Relaxed structures from a DFT study of interstitial H near the interface of amorphous HfO2 on monolayer WSe2

They can include metastable forms and reference structures, such as a clean host or a free molecule. Learned potentials proposed many of the starting structures, and made any amorphous part.

A periodic cell (H9Hf50O104Se32W16, charge -1), relaxed in HSE06+D3(BJ):
211
Lattice="13.1978 0 0 0 11.4296 0 0 0 20.1295" pbc="T T T"
Se 7.007 3.518 1.548
Se 8.675 6.406 1.542
Se 2.051 0.657 1.625
Se 5.346 0.689 1.614
Se 8.688 0.667 1.554
Se 11.985 0.67 1.59
Se 0.419 3.517 1.586
Se 3.685 3.497 1.612
Se 10.351 3.513 1.556
Se 2.052 6.393 1.601
Se 5.319 6.385 1.572
Se 11.987 6.375 1.569
Se 0.425 9.246 1.593
Se 3.681 9.284 1.62
Se 7.035 9.271 1.572
Se 10.341 9.255 1.562
W 5.368 2.599 3.244
W 8.682 2.578 3.194
W 11.966 2.572 3.242
W 0.405 5.426 3.238
W 3.688 5.42 3.233
W 7.02 5.437 3.179
W 10.324 5.428 3.194
W 5.361 8.316 3.202
W 8.685 8.306 3.204
W 11.967 8.281 3.221
W 10.326 11.149 3.228
W 7.039 11.168 3.223
W 2.046 2.562 3.266
W 2.062 8.294 3.259
W 0.41 11.138 3.27
W 3.708 11.158 3.282
Se 7.057 3.553 4.841
Se 5.368 6.394 4.815
Se 8.668 6.385 4.83
Se 2.051 0.664 4.935
Se 5.403 0.7 4.904
Se 8.684 0.69 4.875
Se 11.951 0.671 4.907
Se 0.396 3.536 4.905
Se 3.696 3.528 4.895
Se 10.304 3.541 4.866
Se 2.043 6.378 4.887
Se 11.945 6.379 4.882
Se 0.399 9.223 4.91
Se 3.731 9.233 4.908
Se 7.029 9.248 4.859
Se 10.323 9.239 4.874
H 5.684 6.682 7.082
O 5.434 3.434 7.268
H 2.676 5.63 7.337
H 0.378 0.371 7.544
H 8.433 6.718 7.468
O 3.453 6.058 7.707
H 9.745 9.535 7.704
O 0.172 10.865 7.681
O 0.928 2.109 7.79
O 10.968 2.502 7.859
O 6.002 6.318 7.914
Hf 5.949 1.727 8.101
O 8.335 7.424 8.108
O 2.801 9.398 8.195
O 4.001 0.977 8.277
O 7.951 1.357 8.451
O 13.08 5.059 8.493
Hf 12.669 3.192 8.644
O 1.056 7.66 8.569
Hf 4.949 4.692 8.737
O 12 8.637 8.928
O 6.012 11.144 8.909
O 10.674 6.429 9.004
Hf 2.378 1.896 9.097
Hf 2.997 7.532 9.124
Hf 0.657 9.65 9.091
O 3.129 3.811 9.163
Hf 10.001 8.379 9.15
O 4.975 8.549 9.326
Hf 4.069 10.483 9.28
Hf 9.914 2.036 9.396
Hf 6.803 7.436 9.504
O 8.745 3.756 9.603
Hf 12.692 6.721 9.562
O 5.775 2.886 9.708
O 8.066 9.163 9.826
Hf 7.808 11.198 9.835
O 9.854 11.269 9.811
O 2.099 11.408 9.821
O 6.462 5.427 10.196
O 4.097 6.086 10.213
O 11.739 1.35 10.327
O 0.815 2.924 10.255
O 11.266 3.653 10.338
Hf 9.872 5.252 10.547
O 1.652 6.235 10.647
O 2.244 9.04 10.638
O 8.715 7.002 10.806
O 13.044 10.574 10.918
Hf 7.269 3.341 11.019
Hf 2.319 4.346 11.035
O 8.31 1.459 11.078
O 3.163 2.13 11.129
O 13.106 8.008 11.218
O 10.459 9.001 11.192
O 4.306 10.768 11.342
O 11.525 6.078 11.389
Hf 11.145 11.092 11.38
O 6.331 7.839 11.58
O 7.085 10.492 11.669
Hf 12.596 2.639 11.822
Hf 1.656 10.984 11.832
Hf 5.205 6.066 11.911
Hf 8.451 8.724 12.03
O 8.815 4.344 12.097
Hf 1.703 7.728 12.139
O 6.258 1.923 12.322
Hf 4.369 1.272 12.41
O 0.84 4.22 12.41
O 3.735 4.692 12.396
O 3.791 7.806 12.511
O 6.296 4.443 12.555
Hf 11.669 7.652 12.644
Hf 5.271 9.363 12.602
O 0.737 1.239 12.668
O 11.255 1.225 12.789
O 9.378 10.685 12.899
Hf 7.626 0.526 13.095
O 1.339 9.49 13.181
O 2.926 0.166 13.339
O 11.74 3.7 13.357
O 9.734 8.079 13.52
O 0.429 7.045 13.595
O 5.595 11.286 13.606
O 7.137 8.924 13.68
O 11.91 9.517 13.675
O 8.556 2.249 13.79
Hf 7.861 4.231 13.914
O 3.68 2.467 13.983
Hf 13.176 5.031 14.134
O 7.989 6.227 14.113
O 11.411 6.199 14.148
O 5.242 6.315 14.073
Hf 10.513 2.383 14.279
Hf 4.317 4.34 14.419
Hf 1.863 1.539 14.452
O 2.742 5.571 14.639
O 4.812 9.002 14.637
Hf 10.239 10.024 14.765
O 0.66 3.117 14.852
O 6.268 3.877 15.092
Hf 6.639 7.547 15.08
Hf 0.341 9.411 15.066
O 7.68 11.361 15.102
O 9.594 4.253 15.158
Hf 9.742 6.5 15.174
O 10.182 0.646 15.345
Hf 3.514 7.284 15.257
O 1.23 11.244 15.448
Hf 5.639 10.744 15.551
O 2.052 8.577 15.774
O 10.172 8.356 15.949
O 11.924 10.328 16.02
O 11.492 2.587 16.124
O 13.126 5.181 16.157
O 7.952 6.877 16.445
O 5.203 7.111 16.416
O 2.28 2.08 16.476
O 4.246 3.951 16.524
O 6.08 1.14 16.644
O 6.68 9.365 16.598
O 12.897 8.019 16.835
O 4.026 11.084 16.811
Hf 8.313 0.771 16.925
O 8.139 2.847 16.897
Hf 0.234 3.218 16.908
Hf 6.209 3.394 17.078
O 10.182 5.833 17.108
O 2.97 6.607 17.098
Hf 11.393 0.57 17.163
O 9.61 10.604 17.22
Hf 10.091 3.718 17.284
Hf 1.954 0.161 17.404
O 0.085 1.19 17.604
Hf 1.687 8.014 17.833
Hf 10.789 8.913 17.809
Hf 12.376 6.135 17.906
O 9.97 1.685 18.015
O 6.455 5.146 18.043
Hf 3.222 3.117 18.076
O 11.9 4.109 18.176
Hf 4.745 6.495 18.237
Hf 8.169 6.435 18.319
O 1.392 9.96 18.302
Hf 5.097 0.503 18.415
O 1.431 3.774 18.36
O 7.311 0.055 18.537
Hf 7.088 9.437 18.55
O 8.867 8.368 18.623
O 5.235 2.575 18.661
O 11.773 10.53 18.707
O 3.126 1.135 18.782
O 8.997 4.578 18.946
O 0.802 6.627 18.879
O 11.271 7.41 18.935
O 6.467 7.501 18.916
O 3.609 8.095 18.95
H 12.722 10.395 18.872
O 3.642 4.97 19.138
H 2.724 5.28 19.226
H 4.113 8.921 19.164
O 5.274 10.096 19.169
H 8.471 4.001 19.508

A periodic cell (H17Hf100O208Se64W32, charge +1), relaxed in HSE06+D3(BJ):
421
Lattice="13.1978 11.4296 0 -13.1978 11.4296 0 0 0 20.1295" pbc="T T T"
Se -4.542 6.422 1.546
Se -6.21 14.964 1.548
Se 6.986 14.965 1.546
Se -4.54 17.849 1.547
Se -2.866 3.532 1.554
Se 0.395 3.534 1.579
Se 3.663 3.512 1.605
Se -1.231 6.396 1.575
Se 2.03 6.41 1.6
Se 5.301 6.4 1.569
Se -9.541 9.296 1.625
Se -6.184 9.284 1.579
Se -2.874 9.269 1.577
Se 0.401 9.26 1.6
Se 3.658 9.3 1.617
Se 7.017 9.284 1.572
Se 10.323 9.268 1.575
Se -11.168 12.095 1.621
Se -7.874 12.132 1.618
Se -4.527 12.112 1.567
Se -1.23 12.115 1.595
Se 2.031 12.104 1.627
Se 5.326 12.135 1.612
Se 8.67 12.113 1.552
Se 11.965 12.112 1.589
Se 3.663 14.944 1.616
Se -2.863 14.962 1.562
Se 0.4 14.965 1.594
Se -1.229 17.824 1.581
Se 2.031 17.836 1.611
Se 5.297 17.831 1.577
Se 0.402 20.685 1.602
W -1.253 2.587 3.238
W -2.892 5.444 3.198
W 0.383 5.439 3.238
W 3.668 5.435 3.228
W -6.199 5.452 3.18
W -7.86 8.331 3.209
W -4.538 8.32 3.212
W -1.248 8.294 3.238
W 5.338 8.331 3.2
W 8.659 8.32 3.209
W -6.185 11.181 3.229
W -2.883 11.164 3.237
W 7.019 11.184 3.22
W 10.305 11.169 3.231
W -7.854 14.046 3.241
W -4.536 14.031 3.198
W -1.252 14.016 3.248
W 5.348 14.045 3.243
W 8.662 14.025 3.19
W -6.2 16.882 3.181
W -2.892 16.874 3.204
W 0.383 16.871 3.25
W 3.669 16.862 3.241
W -1.25 19.725 3.24
W 2.02 2.575 3.256
W 2.043 8.312 3.261
W -12.81 11.152 3.272
W -9.514 11.172 3.286
W 0.392 11.154 3.275
W 3.689 11.172 3.282
W 2.027 14.006 3.273
W 2.041 19.739 3.269
Se -4.551 6.395 4.832
Se 5.346 6.411 4.813
Se -6.166 14.998 4.841
Se 7.039 14.996 4.838
Se -4.555 17.829 4.833
Se 5.351 17.838 4.82
Se 0.375 3.548 4.901
Se 3.662 3.543 4.881
Se -2.914 3.554 4.864
Se -1.27 6.387 4.889
Se 2.023 6.39 4.882
Se -9.488 9.25 4.915
Se 0.387 9.239 4.917
Se 3.713 9.249 4.908
Se -6.195 9.262 4.865
Se -2.898 9.253 4.888
Se 7.002 9.267 4.856
Se 10.294 9.26 4.885
Se -11.171 12.113 4.932
Se -4.533 12.138 4.863
Se -1.258 12.119 4.912
Se 2.037 12.107 4.937
Se 5.387 12.145 4.903
Se 8.66 12.14 4.871
Se 11.932 12.121 4.905
Se -7.818 12.153 4.909
Se -2.912 14.987 4.873
Se 0.377 14.978 4.912
Se 3.68 14.969 4.901
Se -1.272 17.822 4.895
Se 2.025 17.821 4.896
Se 0.382 20.673 4.919
H -7.307 6.561 7.024
H 5.857 6.623 7.034
H 2.845 5.76 7.104
O -7.884 14.915 7.211
H 2.862 17.153 7.156
H -4.771 7.018 7.345
H -4.778 12.492 7.306
O 5.448 14.874 7.27
H -4.749 18.499 7.309
H 0.35 0.352 7.54
H 0.371 11.779 7.535
O 3.524 6.112 7.687
O 0.108 10.868 7.72
O 3.551 17.517 7.719
O 0.131 22.286 7.717
O 0.922 2.111 7.769
O -2.226 2.501 7.825
O 0.986 13.555 7.764
O -7.006 6.242 7.884
O 6.148 6.286 7.891
O -2.209 13.883 7.868
O -4.848 7.71 8.01
O 8.356 7.752 7.982
Hf -7.388 13.2 7.97
Hf 5.974 13.152 8.066
O -10.412 9.422 8.207
O 2.791 9.418 8.188
O -9.236 12.42 8.208
O -5.168 12.756 8.154
O 4.021 12.413 8.258
O 7.978 12.758 8.43
O -0.111 5.058 8.475
O -0.132 16.47 8.507
Hf -0.535 3.193 8.614
O 1.031 7.678 8.559
Hf -0.491 14.589 8.61
O 1.05 19.082 8.583
Hf 4.953 4.739 8.733
Hf 5.025 16.121 8.755
O -1.29 8.618 8.912
O 6.018 11.169 8.934
O -7.166 11.272 8.913
O -1.279 20.063 8.887
O -2.545 6.366 9.008
O -2.565 17.845 8.984
Hf 2.995 7.558 9.086
Hf 0.639 9.651 9.11
Hf -10.848 13.347 9.09
Hf 2.423 13.345 9.087
Hf 3.034 18.987 9.093
Hf 0.656 21.069 9.106
O 3.144 3.834 9.179
O -8.133 8.679 9.21
O 3.191 15.285 9.22
Hf -3.225 8.216 9.308
O 5.017 8.592 9.267
Hf -9.124 10.524 9.267
Hf 4.069 10.505 9.269
Hf 9.897 13.421 9.332
Hf -3.228 19.715 9.29
Hf -0.486 6.698 9.546
Hf -6.46 7.464 9.479
Hf 6.786 7.49 9.472
Hf -3.207 13.481 9.464
Hf -0.529 18.145 9.512
O -7.372 14.309 9.599
O 8.776 15.137 9.612
O -4.438 15.18 9.567
O 9.847 11.158 9.702
O -3.355 11.253 9.748
O 5.819 14.287 9.692
O -5.11 9.188 9.841
O -11.095 11.429 9.827
O 2.102 11.432 9.81
O 8.074 9.187 9.851
Hf -5.421 11.191 9.88
Hf 7.79 11.219 9.877
O 4.199 6.207 10.145
O 4.436 17.801 10.089
O 0.802 2.89 10.235
O 0.813 14.325 10.237
O -6.71 16.836 10.203
O 6.565 16.782 10.236
O -1.511 1.313 10.303
O -1.891 3.639 10.323
O -1.432 12.743 10.326
O -1.939 15.041 10.341
Hf -3.323 16.63 10.549
Hf -3.292 5.166 10.581
O 1.705 6.222 10.613
O 2.25 9.047 10.619
O 1.907 17.656 10.627
O 2.261 20.485 10.636
O -4.397 7.028 10.734
O -4.432 18.462 10.694
O -0.146 10.556 10.926
O -4.907 12.934 10.883
O -0.174 21.972 10.918
Hf 2.297 4.311 11.049
Hf -5.954 14.809 10.982
Hf 7.282 14.763 11.031
O 8.375 12.853 11.076
O -10.011 13.583 11.113
O 3.168 13.567 11.133
Hf 2.31 15.707 11.076
O -0.068 7.996 11.184
O -2.722 8.982 11.21
O -0.04 19.367 11.16
O -2.714 20.382 11.207
O -8.855 10.772 11.319
O 4.29 10.767 11.339
Hf 11.125 11.079 11.345
O -1.668 17.5 11.341
O -1.65 6.08 11.369
Hf -2.041 11.065 11.368
O 6.372 7.844 11.56
O -6.799 7.864 11.566
O -6.105 10.512 11.679
O 7.066 10.486 11.697
Hf -0.612 2.602 11.814
Hf -11.548 10.961 11.839
Hf 1.69 10.973 11.833
Hf -0.58 14.026 11.833
Hf 5.218 6.082 11.902
Hf 5.285 17.501 11.912
O -4.372 4.352 12.107
Hf 1.73 7.715 12.118
Hf -4.744 8.734 12.071
Hf 8.442 8.732 12.069
O -4.409 15.8 12.066
Hf 1.76 19.133 12.118
O -6.911 13.323 12.262
O 6.282 13.316 12.286
O 3.788 16.172 12.316
O 0.822 4.185 12.396
O 3.728 4.738 12.355
Hf -8.817 12.702 12.394
Hf 4.385 12.696 12.411
O 0.824 15.628 12.404
O 3.82 7.815 12.473
O 3.84 19.256 12.489
Hf -7.923 9.368 12.618
Hf 5.276 9.369 12.613
O 6.304 15.835 12.591
O -6.931 15.851 12.557
Hf -1.487 19.05 12.641
O 0.738 1.219 12.654
Hf -1.493 7.635 12.652
O 0.751 12.651 12.664
O -1.948 12.625 12.768
O 11.254 12.621 12.774
O 9.372 10.641 12.877
O -3.836 10.672 12.885
Hf 7.633 11.943 13.121
O 1.362 9.47 13.169
Hf -5.582 11.941 13.151
O 1.348 20.885 13.172
O -1.468 3.678 13.331
O -10.265 11.59 13.313
O 2.94 11.597 13.342
O -1.462 15.103 13.336
O 0.443 7.005 13.547
O -3.449 8.071 13.518
O 0.45 18.415 13.531
O -3.454 19.467 13.501
O -7.609 11.294 13.62
O 5.59 11.289 13.62
O -6.054 8.939 13.691
O 7.14 8.913 13.691
O -1.269 9.505 13.664
O -4.631 13.672 13.712
O -1.27 20.894 13.682
O 8.56 13.674 13.779
O -9.514 13.905 13.949
O 3.687 13.922 13.947
Hf -5.347 15.652 13.909
Hf 7.882 15.659 13.943
Hf -0.028 5.009 14.127
O -5.194 6.232 14.116
O -1.779 6.185 14.136
O 5.247 6.319 14.063
Hf -0.031 16.441 14.137
O -5.217 17.644 14.107
O -1.78 17.606 14.128
O 5.28 17.762 14.06
Hf -2.678 2.362 14.277
Hf -2.685 13.801 14.273
Hf 4.332 4.341 14.403
Hf -11.326 12.964 14.447
Hf 4.365 15.774 14.4
Hf 1.88 12.97 14.463
O 2.752 5.562 14.627
O -8.381 9.004 14.647
O 4.812 8.995 14.638
O 2.787 16.996 14.604
O 0.65 3.095 14.836
Hf -2.932 10.015 14.775
Hf 10.262 10.004 14.772
O 0.653 14.527 14.842
Hf 6.639 7.539 15.098
Hf -6.541 7.555 15.104
Hf 0.361 9.42 15.068
O -5.534 11.38 15.114
O 7.679 11.355 15.107
O -6.92 15.287 15.087
O 6.295 15.316 15.111
O -3.611 15.658 15.13
Hf 0.356 20.836 15.077
O -3.586 4.242 15.158
Hf -3.441 6.493 15.185
Hf -3.456 17.913 15.165
Hf 3.514 7.27 15.27
O -3.014 12.065 15.322
O 10.193 12.052 15.322
Hf 3.532 18.705 15.265
O -11.953 11.238 15.438
O 1.248 11.242 15.444
Hf -7.577 10.743 15.576
Hf 5.631 10.737 15.569
O 2.056 8.568 15.772
O 2.063 19.989 15.765
O -3.017 19.767 15.942
O -3.003 8.348 15.951
O -1.255 10.335 16.003
O -1.262 21.75 16.011
O -1.708 2.571 16.119
O -0.073 5.169 16.143
O -1.711 14.009 16.116
O -0.062 16.601 16.147
O -7.978 7.097 16.421
O 5.205 7.09 16.421
O -5.234 18.289 16.444
O 2.286 2.075 16.459
O 4.255 3.945 16.506
O -5.227 6.875 16.456
O 2.294 13.505 16.464
O 4.264 15.372 16.504
O -6.517 9.372 16.609
O 6.675 9.354 16.605
O -7.121 12.56 16.671
O 6.082 12.559 16.657
O -0.294 8.015 16.833
O -9.177 11.079 16.825
O 4.024 11.078 16.822
O -0.288 19.435 16.822
Hf 0.233 3.206 16.901
Hf 8.312 12.189 16.94
O -5.056 14.267 16.892
O 8.145 14.265 16.894
Hf 0.235 14.638 16.909
Hf -4.886 12.192 16.96
O -3.003 5.819 17.105
O 2.967 6.598 17.101
Hf -6.987 14.819 17.084
Hf 6.22 14.823 17.095
O -2.998 17.238 17.081
O 2.981 18.024 17.094
O -3.578 10.595 17.19
O 9.616 10.589 17.195
Hf -1.8 11.993 17.154
Hf 11.396 11.986 17.157
Hf -3.101 3.705 17.289
Hf -3.104 15.138 17.282
Hf -11.247 11.589 17.407
Hf 1.959 11.588 17.412
O 0.086 1.181 17.597
O 0.087 12.615 17.594
Hf 1.684 8.01 17.837
Hf -2.413 8.901 17.824
Hf 1.692 19.433 17.83
Hf -2.421 20.327 17.814
Hf -0.816 6.124 17.901
Hf -0.815 17.555 17.898
O -3.227 13.1 18.014
O 9.972 13.097 18.011
O -6.742 16.571 18.045
Hf 3.222 3.119 18.063
Hf 3.23 14.55 18.064
O 6.464 16.576 18.053
O -1.29 4.095 18.169
Hf 4.741 6.488 18.248
O -1.291 15.525 18.168
Hf 4.75 17.919 18.247
O 1.431 3.772 18.345
Hf -5.024 6.432 18.336
O 1.388 9.958 18.299
O 1.438 15.201 18.348
Hf -5.036 17.858 18.326
O 1.389 21.38 18.285
Hf -8.109 11.937 18.438
Hf 5.096 11.934 18.43
O 7.317 11.473 18.548
O -4.33 8.374 18.63
O 8.862 8.364 18.62
Hf -6.119 9.433 18.572
Hf 7.077 9.43 18.565
O -5.878 11.478 18.565
O -1.427 10.524 18.699
O 11.768 10.514 18.699
O -7.968 14.011 18.664
O 5.235 14.007 18.666
O -10.078 12.571 18.78
O 3.126 12.572 18.781
O -4.195 4.573 18.946
O 0.802 6.62 18.88
O -1.93 7.39 18.934
O -6.727 7.495 18.929
O 6.467 7.49 18.924
O 3.607 8.091 18.95
H -0.478 10.39 18.87
O -4.195 16.006 18.94
O 0.804 18.049 18.875
O -1.936 18.816 18.924
O 3.61 19.519 18.948
H -0.482 21.807 18.871
O 3.636 4.963 19.135
O 3.647 16.394 19.136
H 2.717 5.274 19.224
H -9.091 8.918 19.169
H 4.107 8.919 19.168
O -7.932 10.096 19.179
O 5.267 10.094 19.175
H 2.728 16.704 19.229
H -4.709 15.43 19.513
H 8.486 15.428 19.518
